Relaxed structures from a DFT study of rutile TiO2 with 1 Al for Ti and 1 interstitial H in 8 formula units; lowest arrangement found, (001) film at -2% biaxial strain

They can include metastable forms, forms that only their symmetry keeps from distorting, and reference structures, such as a clean host or a free molecule. Many lattices were held, and may come from another functional. Learned potentials proposed many of the starting structures, and made any amorphous part.

A crystal, started in the rutile structure (1 Al, 1 H, 16 O and 7 Ti atoms), relaxed in PBEsol while clamped as a (001) film:
25
Lattice="4.5882 4.4686 0.0089 4.5224 -4.4029 -0.0048 -4.5538 -0.0387 -5.947" pbc="T T T"
O 3.042 -1.189 -5.877
H 2.45 -0.38 -5.9
Ti -4.311 -0.069 -5.944
Ti -0.084 -0.026 -5.898
O -3.015 1.232 -5.896
O 3.794 0.904 -4.454
Ti 2.362 2.116 -4.537
Al 2.275 -2.246 -4.437
O 0.838 -1.003 -4.45
O -0.827 0.898 -4.447
O 0.891 3.418 -4.439
O 1.453 -3.206 -3.003
O 3.128 -1.328 -2.995
Ti -0.003 -0.14 -2.999
Ti 4.587 -0.044 -2.958
O 1.471 1.215 -2.984
O 3.142 3.095 -2.955
Ti 2.336 -2.324 -1.602
Ti 2.228 2.124 -1.584
O 3.76 -3.549 -1.459
O 0.856 -1.015 -1.475
O 5.393 -0.956 -1.464
O 3.755 0.933 -1.462
O 3.1 -1.324 -0.013
O 6.088 1.176 0.005

A crystal, started in the rutile structure (1 Al, 1 H, 16 O and 7 Ti atoms), relaxed in r2SCAN+rVV10 while clamped as a (001) film:
25
Lattice="4.5755 4.4611 0.0066 4.5137 -4.3994 -0.0043 -4.5439 -0.0369 -5.9613" pbc="T T T"
Ti -4.305 -0.058 -5.957
O 3.042 -1.204 -5.887
H 2.459 -0.412 -5.907
Ti -0.081 -0.025 -5.91
O -3.01 1.236 -5.907
O 0.845 -1 -4.463
O -0.829 0.899 -4.461
O 3.778 0.899 -4.47
Ti 2.353 2.123 -4.548
O 0.889 3.418 -4.455
Al 2.267 -2.251 -4.443
O 1.449 -3.2 -3.017
O 3.118 -1.332 -3.009
Ti 0.002 -0.134 -3.008
Ti 4.564 -0.053 -2.967
O 1.468 1.216 -2.99
O 3.136 3.091 -2.967
Ti 2.316 -2.329 -1.604
Ti 2.227 2.122 -1.585
O 3.748 -3.547 -1.464
O 0.857 -1.008 -1.479
O 5.386 -0.953 -1.471
O 3.745 0.929 -1.469
O 3.097 -1.322 -0.015
O 6.063 1.19 0

A crystal, started in the rutile structure (1 Al, 1 H, 16 O and 7 Ti atoms), relaxed in LDA while clamped as a (001) film:
25
Lattice="4.5496 4.4009 0.0059 4.4962 -4.3484 -0.0044 -4.5218 -0.0317 -5.9024" pbc="T T T"
H 2.416 -0.329 -5.863
Ti -4.288 -0.082 -5.899
Ti -0.076 -0.025 -5.854
O -2.98 1.2 -5.85
O 3.005 -1.157 -5.841
Ti 2.35 2.093 -4.487
Al 2.262 -2.215 -4.406
O 0.819 -1.008 -4.422
O -0.809 0.905 -4.414
O 3.782 0.899 -4.43
O 0.861 3.341 -4.408
O 1.46 -3.183 -2.986
O 3.093 -1.297 -2.976
Ti -0.001 -0.126 -2.977
O 1.477 1.174 -2.965
Ti 4.555 -0.041 -2.935
O 3.099 3.061 -2.937
Ti 2.326 -2.29 -1.584
Ti 2.209 2.089 -1.556
O 0.833 -1.031 -1.469
O 5.339 -0.969 -1.453
O 3.744 0.935 -1.454
O 3.756 -3.493 -1.449
O 3.06 -1.294 -0.02
O 6.069 1.119 0
